Relaxed structures from a DFT study of interstitial F at the coincidence interface of Si-terminated CoSi2(111) with Si-terminated 3C-SiC(111)

They can include metastable forms and reference structures, such as a clean host or a free molecule. Learned potentials proposed many of the starting structures, and made any amorphous part.

A periodic cell (C52Co36FSi124), relaxed in r2SCAN with the first 53 atoms held:
213
Lattice="11.2757 0 0 -5.6379 9.765 0 0 0 22.6216" pbc="T T T"
Co 0.56 2.131 0.224
Co 3.724 2.077 0.18
Co 7.621 2.184 0.18
Co 5.58 5.506 0.18
Co -4.067 8.218 0.224
Co 3.518 9.182 0.224
Co -1.726 5.23 0.847
Co 1.977 5.653 0.847
Co -0.24 8.648 0.847
Si 2.005 0.775 1.145
Si 9.608 1.346 1.145
Si 5.312 7.645 1.145
Si 5.624 1.184 1.162
Si 0.259 4.25 1.183
Si 3.857 4.306 1.162
Si 7.444 4.276 1.162
Si -2.081 7.419 1.183
Si 1.834 7.861 1.183
Si 0.004 0 19.827
Si 6.062 1.487 19.945
Si 0.769 2.977 19.949
Si 3.901 3.776 19.945
Si 6.963 4.503 19.945
Si -3.438 7.615 19.949
Si 2.681 8.939 19.949
Si 2.999 0.852 20.002
Si 9.044 2.169 20.002
Si -1.332 5.279 19.962
Si 1.738 5.97 19.962
Si 4.882 6.745 20.002
Si -0.395 8.283 19.962
C -0.994 3.494 20.524
C 2.13 4.197 20.493
C -3.062 5.826 20.493
C 3.115 7.154 20.524
C -2.11 8.883 20.524
C 0.944 9.508 20.493
C 9.593 0.386 20.564
C 1.181 1.268 20.564
C 4.352 2.074 20.629
C 7.309 2.729 20.629
C 5.264 4.963 20.629
C 0.004 6.51 20.604
C 6.151 8.112 20.564
Si 5.642 3.255 22.177
Si 0.004 0 22.281
Si 2.08 3.745 22.298
Si -3.429 6.095 22.298
Si 1.361 9.69 22.298
Si -1.45 3.329 22.35
Si 3.486 6.842 22.35
Si -2.024 9.36 22.35
Si 0.004 6.51 22.529
Si 0.153 2.143 2.623
Si 3.751 2.143 2.601
Si 7.551 2.173 2.601
Si 5.625 5.449 2.602
Si -3.852 8.563 2.623
Si 3.71 8.822 2.624
Si 1.871 5.368 2.99
Si -1.919 5.462 2.99
Si 0.058 8.698 2.989
Co 1.937 0.974 3.396
Co 5.671 1.124 3.417
Co 9.469 1.186 3.397
Co 3.782 4.294 3.417
Co 7.471 4.345 3.418
Co 5.52 7.604 3.397
Co -0.035 4.303 3.453
Co -1.888 7.646 3.452
Co 1.932 7.579 3.451
Si 0.004 -0.001 4.236
Si 7.587 0.059 4.237
Si 1.901 3.167 4.238
Si 5.641 3.254 4.224
Si 7.436 6.538 4.237
Si 3.794 0.03 4.292
Si 9.357 3.267 4.292
Si 0.003 6.509 4.314
Si 3.772 6.468 4.291
Si 1.883 1.061 5.741
Si 5.633 1.081 5.737
Si 9.423 1.096 5.742
Si 7.531 4.334 5.738
Si 3.764 4.352 5.737
Si 5.621 7.608 5.742
Si 0.012 4.336 5.769
Si -1.882 7.59 5.768
Si 1.883 7.604 5.768
Co 7.507 0.001 6.516
Co 1.893 3.268 6.517
Co 5.643 3.255 6.488
Co -3.747 6.497 6.517
Co 0.006 0 6.55
Co -1.853 3.268 6.555
Co 0.005 6.51 6.571
Co 3.741 6.522 6.555
Co -1.874 9.74 6.556
Si 3.771 2.16 7.207
Si 7.53 2.179 7.207
Si 5.633 5.426 7.207
Si 0.033 2.171 7.332
Si -3.765 8.656 7.334
Si 3.75 8.703 7.331
Si -1.861 5.42 7.357
Si 1.883 5.439 7.357
Si -0.004 8.671 7.357
Si 0.005 0.001 8.817
Si 7.431 0.011 8.796
Si -1.798 3.269 8.815
Si 1.936 3.332 8.797
Si 5.641 3.256 8.757
Si 7.559 6.427 8.797
Si 0.004 6.511 8.834
Si 3.712 6.572 8.815
Si -1.903 9.692 8.816
Co 3.78 2.152 9.421
Co 7.529 2.196 9.422
Co 5.617 5.42 9.421
Co 0.157 2.207 9.659
Co -3.798 8.529 9.664
Co 3.657 8.796 9.658
Co -1.78 5.365 9.796
Co 1.889 5.54 9.798
Co -0.094 8.629 9.795
Si 5.67 1.127 10.148
Si 3.785 4.296 10.147
Si 7.472 4.344 10.148
Si 2.056 1.002 10.185
Si 9.387 1.276 10.184
Si 0.111 4.32 10.217
Si -1.942 7.514 10.216
Si 5.486 7.489 10.185
Si 1.85 7.699 10.216
F 0.002 0.001 11.296
Si -1.358 5.283 12.269
Si 1.748 5.945 12.269
Si -0.379 8.303 12.27
Si 0.777 2.976 12.401
Si -3.445 7.609 12.4
Si 2.677 8.948 12.402
Si 2.973 0.803 12.459
Si 6.058 1.491 12.453
Si 9.1 2.171 12.458
Si 3.904 3.778 12.453
Si 6.962 4.499 12.453
Si 4.852 6.793 12.458
Si 0.003 0.001 12.867
C 0.004 6.511 12.922
C -0.934 3.508 13.019
C 2.139 4.218 13.014
C -3.05 5.808 13.013
C 3.073 7.2 13.019
C -2.128 8.824 13.019
C 0.921 9.507 13.014
C 4.319 2.022 13.057
C 7.371 2.728 13.057
C 5.233 5.018 13.057
C 9.521 0.457 13.189
C 1.277 1.295 13.189
C 6.125 8.016 13.189
Si 0.004 6.511 14.844
Si -0.892 3.514 14.916
Si 2.155 4.258 14.922
Si -3.023 5.774 14.921
Si 3.047 7.233 14.917
Si -2.144 8.785 14.916
Si 0.879 9.5 14.922
Si 9.504 0.483 15.038
Si 1.309 1.297 15.038
Si 4.331 2.014 14.954
Si 7.372 2.742 14.954
Si 5.221 5.011 14.954
Si 6.112 7.987 15.038
C 0.42 4.765 15.517
C -1.716 7.023 15.517
C 1.307 7.744 15.517
C 4.78 0.259 15.555
C 7.781 0.99 15.596
C -0.462 1.768 15.577
C 2.609 2.536 15.596
C 5.642 3.256 15.56
C 8.668 4.008 15.554
C 3.477 5.5 15.554
C 6.534 6.242 15.596
C 4.344 8.479 15.577
C -3.871 9.285 15.576
Si -0.462 1.763 17.448
Si 5.642 3.256 17.449
Si 0.42 4.766 17.423
Si -1.715 7.022 17.423
Si 1.306 7.744 17.423
Si 4.348 8.481 17.448
Si -3.875 9.287 17.448
Si 4.761 0.256 17.456
Si 7.787 0.971 17.473
Si 2.591 2.539 17.473
Si 8.679 3.993 17.456
Si 3.484 5.517 17.456
Si 6.547 6.256 17.473
C 0.004 0 17.982
C 3.025 0.8 18.091
C 6.052 1.502 18.069
C 9.076 2.218 18.091
C 0.828 3.016 18.054
C 3.918 3.777 18.069
C 6.955 4.488 18.069
C -1.303 5.269 18.059
C 1.732 6 18.059
C 4.823 6.749 18.091
C -3.435 7.544 18.054
C -0.418 8.263 18.059
C 2.618 8.971 18.054

A periodic cell (C52Co36FSi124), relaxed in r2SCAN with the first 53 atoms held:
213
Lattice="11.2757 0 0 -5.6379 9.765 0 0 0 22.6216" pbc="T T T"
Co 0.56 2.131 0.224
Co 3.724 2.077 0.18
Co 7.621 2.184 0.18
Co 5.58 5.506 0.18
Co -4.067 8.218 0.224
Co 3.518 9.182 0.224
Co -1.726 5.23 0.847
Co 1.977 5.653 0.847
Co -0.24 8.648 0.847
Si 2.005 0.775 1.145
Si 9.608 1.346 1.145
Si 5.312 7.645 1.145
Si 5.624 1.184 1.162
Si 0.259 4.25 1.183
Si 3.857 4.306 1.162
Si 7.444 4.276 1.162
Si -2.081 7.419 1.183
Si 1.834 7.861 1.183
Si 0.004 0 19.827
Si 6.062 1.487 19.945
Si 0.769 2.977 19.949
Si 3.901 3.776 19.945
Si 6.963 4.503 19.945
Si -3.438 7.615 19.949
Si 2.681 8.939 19.949
Si 2.999 0.852 20.002
Si 9.044 2.169 20.002
Si -1.332 5.279 19.962
Si 1.738 5.97 19.962
Si 4.882 6.745 20.002
Si -0.395 8.283 19.962
C -0.994 3.494 20.524
C 2.13 4.197 20.493
C -3.062 5.826 20.493
C 3.115 7.154 20.524
C -2.11 8.883 20.524
C 0.944 9.508 20.493
C 9.593 0.386 20.564
C 1.181 1.268 20.564
C 4.352 2.074 20.629
C 7.309 2.729 20.629
C 5.264 4.963 20.629
C 0.004 6.51 20.604
C 6.151 8.112 20.564
Si 5.642 3.255 22.177
Si 0.004 0 22.281
Si 2.08 3.745 22.298
Si -3.429 6.095 22.298
Si 1.361 9.69 22.298
Si -1.45 3.329 22.35
Si 3.486 6.842 22.35
Si -2.024 9.36 22.35
Si 0.004 6.51 22.529
Si 0.128 2.147 2.617
Si 3.739 2.146 2.592
Si 7.521 2.17 2.591
Si 5.605 5.435 2.59
Si -3.867 8.553 2.616
Si 3.687 8.81 2.621
Si -1.966 5.444 2.983
Si 1.833 5.366 2.986
Si 0.018 8.682 2.99
Co 1.922 0.98 3.365
Co 5.647 1.111 3.414
Co 9.431 1.185 3.375
Co -0.073 4.3 3.446
Co 3.75 4.299 3.414
Co 7.43 4.33 3.426
Co 5.498 7.58 3.374
Co -1.921 7.623 3.462
Co 1.899 7.574 3.453
Si 5.618 9.757 4.129
Si 7.554 0.049 4.23
Si 1.871 3.167 4.214
Si 5.601 3.24 4.229
Si 7.403 6.518 4.235
Si 3.762 0.017 4.261
Si 9.32 3.262 4.285
Si -0.031 6.497 4.308
Si 3.742 6.469 4.288
Si 1.865 1.061 5.682
Si 5.594 1.064 5.733
Si 9.363 1.098 5.694
Si 3.72 4.348 5.733
Si 7.477 4.318 5.739
Si 5.579 7.577 5.694
Si -0.036 4.333 5.754
Si -1.919 7.561 5.76
Si 1.84 7.588 5.76
Co 5.6 9.758 6.367
Co 5.584 3.234 6.494
Co 1.85 3.262 6.492
Co 7.481 6.48 6.529
Co -1.918 9.719 6.526
Co 1.838 9.752 6.524
Co 9.372 3.257 6.558
Co -0.041 6.494 6.574
Co 3.709 6.52 6.574
Si 3.718 2.144 7.203
Si -0.021 2.178 7.245
Si 7.478 2.172 7.181
Si 5.59 5.394 7.193
Si -3.804 8.63 7.24
Si 1.838 5.43 7.347
Si 3.699 8.69 7.302
Si -1.914 5.407 7.364
Si -0.043 8.654 7.352
Si 11.269 0.002 8.449
Si -1.846 3.247 8.817
Si 5.461 3.173 8.766
Si 1.853 3.341 8.768
Si 7.476 6.427 8.815
Si -0.051 6.491 8.843
Si 3.655 6.577 8.833
Si -1.942 9.597 8.759
Si 1.767 9.764 8.808
Co 3.577 2.002 9.413
Co 7.421 2.199 9.385
Co 5.535 5.352 9.4
Co 0.101 2.086 9.611
Co -3.946 8.584 9.604
Co -1.822 5.34 9.802
Co 1.838 5.538 9.783
Co -0.149 8.604 9.825
Co 3.674 8.846 9.766
Si 5.609 1.105 10.137
Si 7.416 4.33 10.141
Si 0.083 4.244 10.234
Si 3.696 4.229 10.168
Si 5.421 7.381 10.245
Si -2.059 7.505 10.241
Si 1.815 7.693 10.211
Si 9.241 1.33 10.262
Si -0.011 0.021 10.622
F 2.812 1.016 11.072
Si -1.349 5.277 12.275
Si 1.753 5.954 12.271
Si -0.361 8.307 12.265
Si 0.8 3.011 12.432
Si -3.402 7.591 12.45
Si 2.699 8.956 12.403
Si 6.07 1.49 12.453
Si 9.105 2.179 12.502
Si 3.907 3.789 12.475
Si 6.974 4.499 12.46
Si 4.869 6.778 12.494
Si 3.031 0.815 12.671
Si 0.042 0.004 12.809
C 0.009 6.513 12.926
C -0.92 3.507 13.043
C 2.151 4.239 13.044
C -3.031 5.796 13.041
C 3.087 7.207 13.021
C 0.94 9.509 13.016
C 4.351 2.037 13.113
C 7.377 2.731 13.073
C 5.246 5.011 13.077
C -2.105 8.831 13.063
C 9.546 0.456 13.189
C 1.31 1.313 13.196
C 6.157 8.009 13.185
Si 0.013 6.512 14.849
Si -0.882 3.518 14.934
Si 2.164 4.268 14.942
Si -3.013 5.769 14.941
Si 3.056 7.238 14.921
Si 0.895 9.503 14.926
Si 9.528 0.479 15.037
Si 4.357 2.03 15.001
Si 7.383 2.743 14.969
Si 5.233 5.015 14.971
Si 6.125 7.998 15.039
Si -2.126 8.778 14.956
Si 1.306 1.302 15.055
C 0.427 4.77 15.53
C -1.705 7.019 15.534
C 1.316 7.746 15.519
C 4.797 0.262 15.572
C 7.799 0.989 15.597
C -0.454 1.77 15.586
C 2.618 2.541 15.609
C 5.66 3.265 15.586
C 8.678 4.007 15.568
C 3.487 5.507 15.565
C 6.544 6.249 15.602
C 4.357 8.479 15.578
C -3.86 9.292 15.586
Si 0.426 4.769 17.431
Si -1.708 7.02 17.435
Si 1.312 7.745 17.426
Si 4.354 8.482 17.45
Si 4.771 0.257 17.469
Si 7.796 0.971 17.475
Si -0.457 1.764 17.455
Si 2.595 2.543 17.483
Si 5.652 3.261 17.466
Si 8.685 3.993 17.466
Si 3.491 5.522 17.464
Si 6.553 6.26 17.479
Si -3.87 9.29 17.456
C 0.008 0.002 17.984
C 3.032 0.802 18.094
C 6.061 1.503 18.073
C 9.081 2.218 18.094
C 0.832 3.018 18.057
C 3.923 3.78 18.073
C 6.962 4.493 18.074
C -1.298 5.269 18.064
C 1.737 6.002 18.061
C 4.829 6.751 18.094
C -3.429 7.546 18.056
C -0.412 8.263 18.063
C 2.624 8.972 18.054

A periodic cell (C52Co36Si124), relaxed in r2SCAN with the first 53 atoms held:
212
Lattice="11.2757 0 0 -5.6379 9.765 0 0 0 22.6216" pbc="T T T"
Co 0.56 2.131 0.224
Co 3.724 2.077 0.18
Co 7.621 2.184 0.18
Co 5.58 5.506 0.18
Co -4.067 8.218 0.224
Co 3.518 9.182 0.224
Co -1.726 5.23 0.847
Co 1.977 5.653 0.847
Co -0.24 8.648 0.847
Si 2.005 0.775 1.145
Si 9.608 1.346 1.145
Si 5.312 7.645 1.145
Si 5.624 1.184 1.162
Si 0.259 4.25 1.183
Si 3.857 4.306 1.162
Si 7.444 4.276 1.162
Si -2.081 7.419 1.183
Si 1.834 7.861 1.183
Si 0.004 0 19.827
Si 6.062 1.487 19.945
Si 0.769 2.977 19.949
Si 3.901 3.776 19.945
Si 6.963 4.503 19.945
Si -3.438 7.615 19.949
Si 2.681 8.939 19.949
Si 2.999 0.852 20.002
Si 9.044 2.169 20.002
Si -1.332 5.279 19.962
Si 1.738 5.97 19.962
Si 4.882 6.745 20.002
Si -0.395 8.283 19.962
C -0.994 3.494 20.524
C 2.13 4.197 20.493
C -3.062 5.826 20.493
C 3.115 7.154 20.524
C -2.11 8.883 20.524
C 0.944 9.508 20.493
C 9.593 0.386 20.564
C 1.181 1.268 20.564
C 4.352 2.074 20.629
C 7.309 2.729 20.629
C 5.264 4.963 20.629
C 0.004 6.51 20.604
C 6.151 8.112 20.564
Si 5.642 3.255 22.177
Si 0.004 0 22.281
Si 2.08 3.745 22.298
Si -3.429 6.095 22.298
Si 1.361 9.69 22.298
Si -1.45 3.329 22.35
Si 3.486 6.842 22.35
Si -2.024 9.36 22.35
Si 0.004 6.51 22.529
Si 0.116 2.124 2.619
Si 3.722 2.129 2.597
Si 7.497 2.151 2.597
Si 5.58 5.418 2.593
Si -3.887 8.529 2.62
Si 3.666 8.79 2.628
Si 1.796 5.331 2.987
Si -2.028 5.386 2.985
Si -0.031 8.644 2.998
Co 1.907 0.956 3.375
Co 5.618 1.077 3.421
Co 9.41 1.164 3.38
Co 3.723 4.278 3.422
Co 1.865 7.546 3.444
Co 5.469 7.559 3.378
Co -0.111 4.262 3.456
Co 7.363 4.285 3.461
Co -1.962 7.571 3.478
Si 5.595 9.734 4.133
Si 7.519 0.018 4.238
Si 1.843 3.138 4.236
Si 5.542 3.191 4.297
Si 9.267 3.234 4.308
Si 3.709 6.441 4.292
Si -0.071 6.455 4.315
Si 7.362 6.48 4.252
Si -1.908 9.737 4.284
Si 1.828 1.021 5.705
Si 9.312 1.058 5.709
Si 3.665 4.306 5.749
Si 5.537 7.539 5.703
Si 5.535 1.015 5.757
Si -0.088 4.281 5.774
Si 7.387 4.252 5.779
Si -1.97 7.512 5.781
Si 1.789 7.548 5.766
Co 5.558 9.718 6.372
Co 1.81 3.211 6.524
Co 7.421 6.429 6.548
Co 1.788 9.714 6.533
Co 5.474 3.155 6.588
Co 9.301 3.209 6.58
Co -0.085 6.445 6.577
Co 3.662 6.484 6.575
Co -1.967 9.666 6.561
Si 5.533 5.351 7.221
Si -0.079 2.14 7.26
Si 7.414 2.123 7.257
Si -3.85 8.579 7.271
Si 3.643 8.655 7.321
Si 3.597 2.034 7.366
Si -1.963 5.364 7.375
Si 1.794 5.38 7.359
Si -0.089 8.603 7.369
Si 5.57 9.726 8.457
Si 1.81 3.241 8.807
Si 9.332 3.19 8.839
Si -0.086 6.43 8.846
Si 7.405 6.383 8.837
Si 3.616 6.547 8.834
Si -2.024 9.566 8.822
Si 1.699 9.72 8.827
Si 5.329 3.07 8.858
Co 5.454 5.272 9.421
Co 7.28 2.13 9.476
Co 0.041 2.038 9.612
Co -3.964 8.568 9.653
Co 3.272 1.767 9.815
Co -1.878 5.297 9.79
Co 1.815 5.471 9.756
Co -0.166 8.553 9.795
Co 3.634 8.815 9.777
Si 5.419 1.02 10.238
Si 3.616 4.127 10.234
Si 0.031 4.207 10.236
Si 7.365 4.292 10.17
Si -2.072 7.459 10.222
Si 1.787 7.626 10.21
Si 9.178 1.293 10.29
Si 5.398 7.334 10.252
Si 5.615 9.752 10.624
Si 3.097 0.909 12.28
Si -1.342 5.283 12.284
Si 1.766 5.966 12.29
Si -0.353 8.316 12.25
Si 0.819 3.027 12.409
Si -3.394 7.622 12.432
Si 2.72 8.97 12.398
Si 6.098 1.514 12.477
Si 9.123 2.191 12.515
Si 3.938 3.798 12.505
Si 6.986 4.515 12.481
Si 4.884 6.788 12.508
Si 0.066 0.029 12.802
C 0.02 6.521 12.919
C -0.902 3.521 13.039
C 2.166 4.254 13.044
C -3.021 5.819 13.035
C 3.1 7.22 13.022
C -2.086 8.88 12.972
C 0.96 9.515 13.007
C 1.361 1.331 13.089
C 4.386 2.063 13.104
C 7.404 2.749 13.086
C 5.264 5.032 13.095
C 9.566 0.469 13.19
C 6.17 8.029 13.179
Si 0.02 6.525 14.846
Si -0.864 3.527 14.929
Si 2.176 4.279 14.94
Si -2.999 5.788 14.937
Si 3.069 7.249 14.924
Si -2.113 8.82 14.884
Si 0.91 9.512 14.918
Si 9.548 0.49 15.034
Si 1.354 1.31 14.976
Si 4.366 2.034 14.971
Si 7.396 2.756 14.977
Si 5.248 5.025 14.982
Si 6.141 8.013 15.031
C 0.438 4.783 15.528
C -1.696 7.049 15.509
C 1.327 7.755 15.518
C 4.811 0.274 15.553
C 7.815 0.997 15.595
C -0.419 1.776 15.557
C 2.632 2.549 15.59
C 5.67 3.273 15.587
C 8.694 4.021 15.567
C 3.498 5.517 15.567
C 6.558 6.263 15.604
C 4.372 8.489 15.577
C -3.84 9.309 15.555
Si -0.437 1.768 17.436
Si 0.432 4.777 17.429
Si -1.702 7.037 17.419
Si 1.319 7.751 17.424
Si 4.365 8.488 17.448
Si -3.857 9.302 17.435
Si 4.778 0.263 17.454
Si 7.806 0.976 17.471
Si 2.602 2.546 17.469
Si 5.658 3.265 17.462
Si 8.695 4.001 17.463
Si 3.497 5.527 17.465
Si 6.563 6.269 17.478
C 0.02 0.007 17.979
C 3.04 0.808 18.089
C 6.068 1.507 18.071
C 9.095 2.222 18.087
C 0.84 3.023 18.054
C 3.927 3.783 18.071
C 6.97 4.498 18.075
C -1.292 5.281 18.061
C 1.743 6.007 18.063
C 4.836 6.756 18.095
C -3.422 7.557 18.052
C -0.405 8.271 18.06
C 2.632 8.976 18.054

A periodic cell (C52Co36FSi124), relaxed in r2SCAN with the first 53 atoms held:
213
Lattice="11.2757 0 0 -5.6379 9.765 0 0 0 22.6216" pbc="T T T"
Co 0.56 2.131 0.224
Co 3.724 2.077 0.18
Co 7.621 2.184 0.18
Co 5.58 5.506 0.18
Co -4.067 8.218 0.224
Co 3.518 9.182 0.224
Co -1.726 5.23 0.847
Co 1.977 5.653 0.847
Co -0.24 8.648 0.847
Si 2.005 0.775 1.145
Si 9.608 1.346 1.145
Si 5.312 7.645 1.145
Si 5.624 1.184 1.162
Si 0.259 4.25 1.183
Si 3.857 4.306 1.162
Si 7.444 4.276 1.162
Si -2.081 7.419 1.183
Si 1.834 7.861 1.183
Si 0.004 0 19.827
Si 6.062 1.487 19.945
Si 0.769 2.977 19.949
Si 3.901 3.776 19.945
Si 6.963 4.503 19.945
Si -3.438 7.615 19.949
Si 2.681 8.939 19.949
Si 2.999 0.852 20.002
Si 9.044 2.169 20.002
Si -1.332 5.279 19.962
Si 1.738 5.97 19.962
Si 4.882 6.745 20.002
Si -0.395 8.283 19.962
C -0.994 3.494 20.524
C 2.13 4.197 20.493
C -3.062 5.826 20.493
C 3.115 7.154 20.524
C -2.11 8.883 20.524
C 0.944 9.508 20.493
C 9.593 0.386 20.564
C 1.181 1.268 20.564
C 4.352 2.074 20.629
C 7.309 2.729 20.629
C 5.264 4.963 20.629
C 0.004 6.51 20.604
C 6.151 8.112 20.564
Si 5.642 3.255 22.177
Si 0.004 0 22.281
Si 2.08 3.745 22.298
Si -3.429 6.095 22.298
Si 1.361 9.69 22.298
Si -1.45 3.329 22.35
Si 3.486 6.842 22.35
Si -2.024 9.36 22.35
Si 0.004 6.51 22.529
Si 0.21 2.164 2.62
Si 3.807 2.159 2.596
Si 7.609 2.196 2.6
Si 5.689 5.469 2.603
Si -3.791 8.591 2.627
Si 3.762 8.85 2.62
Si 1.985 5.395 2.989
Si -1.8 5.506 2.993
Si 0.147 8.745 2.977
Co 2.004 1.001 3.4
Co 5.739 1.164 3.421
Co 9.536 1.214 3.395
Co 3.879 4.295 3.423
Co 7.583 4.386 3.403
Co 5.592 7.637 3.397
Co -1.801 7.694 3.429
Co 0.073 4.336 3.458
Co 2.007 7.61 3.46
Si 0.08 0.034 4.238
Si 7.664 0.102 4.23
Si 1.992 3.196 4.238
Si 5.757 3.29 4.234
Si -3.742 6.574 4.23
Si 3.88 0.07 4.294
Si -1.808 3.295 4.296
Si 0.094 6.549 4.304
Si 3.858 6.482 4.257
Si 2.018 1.123 5.732
Si 5.751 1.118 5.737
Si 9.55 1.152 5.734
Si 3.898 4.37 5.726
Si 7.672 4.369 5.743
Si 5.749 7.673 5.739
Si 0.135 4.383 5.764
Si -1.764 7.644 5.753
Si 1.981 7.652 5.759
Co 7.631 0.055 6.502
Co 2.022 3.326 6.526
Co 5.799 3.275 6.504
Co -3.618 6.553 6.512
Co 3.856 6.554 6.501
Co 3.882 0.028 6.564
Co 0.169 0.08 6.564
Co -1.711 3.307 6.58
Co 0.112 6.556 6.562
Si 5.762 5.458 7.119
Si 3.905 2.212 7.208
Si 3.883 8.742 7.195
Si 7.687 2.22 7.285
Si 2 5.506 7.338
Si 0.13 8.725 7.341
Si 0.185 2.252 7.35
Si -1.736 5.46 7.36
Si -3.614 8.703 7.356
Si 3.815 6.649 8.745
Si 7.597 0.06 8.78
Si 0.291 0.203 8.844
Si 5.858 3.253 8.781
Si 2.096 3.435 8.796
Si -3.551 6.478 8.803
Si 0.137 6.581 8.82
Si -1.747 9.757 8.836
Si -1.605 3.3 8.852
Co 5.737 5.466 9.282
Co 3.928 2.215 9.416
Co 3.978 8.926 9.421
Co 7.809 2.203 9.558
Co 0.096 8.691 9.701
Co 0.4 2.331 9.8
Co -1.68 5.412 9.801
Co 2.026 5.695 9.831
Si 5.734 7.705 9.8
Co -3.606 8.583 9.779
Si 3.906 4.35 10.124
Si 5.833 1.175 10.171
Si 7.56 4.392 10.179
Si 0.253 4.466 10.207
Si -1.717 7.572 10.228
Si 2.216 1.043 10.265
Si 9.755 1.255 10.268
Si 2.142 7.929 10.305
F 5.028 6.696 11.19
Si 0.749 2.938 12.316
Si -1.379 5.284 12.257
Si 1.731 5.927 12.273
Si -0.447 8.277 12.347
Si 9.017 2.178 12.428
Si -3.495 7.63 12.354
Si 2.955 0.788 12.483
Si 6.008 1.476 12.486
Si 3.87 3.767 12.459
Si 6.933 4.508 12.472
Si 2.534 8.904 12.49
Si 5.502 9.748 12.494
Si 4.77 6.74 12.82
C -0.015 6.496 12.942
C -0.968 3.491 12.975
C 2.101 4.191 13.002
C -3.077 5.827 13.003
C -2.183 8.81 13.048
C 9.427 0.433 13.113
C 1.188 1.227 13.07
C 4.282 2.015 13.08
C 7.315 2.731 13.072
C 3.013 7.174 13.122
C 6.049 8.039 13.132
C 0.823 9.49 13.086
C 5.196 4.977 13.151
Si -0.924 3.503 14.882
Si 2.117 4.233 14.91
Si -3.052 5.781 14.912
Si -0.025 6.496 14.861
Si -2.182 8.774 14.934
Si 9.479 0.466 14.985
Si 1.236 1.253 14.954
Si 4.291 2.001 14.97
Si 7.342 2.733 14.965
Si 5.195 4.971 15.024
Si 2.989 7.218 14.994
Si 6.075 8.03 15.01
Si 0.823 9.494 14.968
C -0.502 1.753 15.54
C 8.64 4.007 15.541
C 0.389 4.749 15.511
C -1.744 7.016 15.526
C 4.734 0.251 15.583
C 7.758 0.977 15.589
C 2.551 2.502 15.563
C 5.614 3.228 15.595
C 3.439 5.474 15.585
C 6.501 6.257 15.581
C 1.261 7.736 15.558
C 4.31 8.478 15.575
C -3.908 9.283 15.567
Si -0.483 1.756 17.425
Si 8.663 3.991 17.448
Si 0.4 4.756 17.42
Si -1.734 7.016 17.428
Si 1.28 7.738 17.448
Si 4.331 8.482 17.448
Si -3.899 9.287 17.442
Si 4.735 0.253 17.473
Si 7.776 0.965 17.47
Si 2.557 2.522 17.454
Si 5.625 3.241 17.468
Si 3.461 5.502 17.474
Si 6.529 6.263 17.466
C 11.261 0 17.98
C 0.807 3.007 18.047
C 3.003 0.795 18.092
C 6.041 1.491 18.076
C 9.062 2.215 18.084
C 3.895 3.76 18.069
C 6.939 4.489 18.065
C -1.319 5.264 18.058
C 1.712 5.991 18.067
C 4.806 6.745 18.089
C -3.452 7.545 18.052
C -0.439 8.259 18.07
C 2.603 8.966 18.057
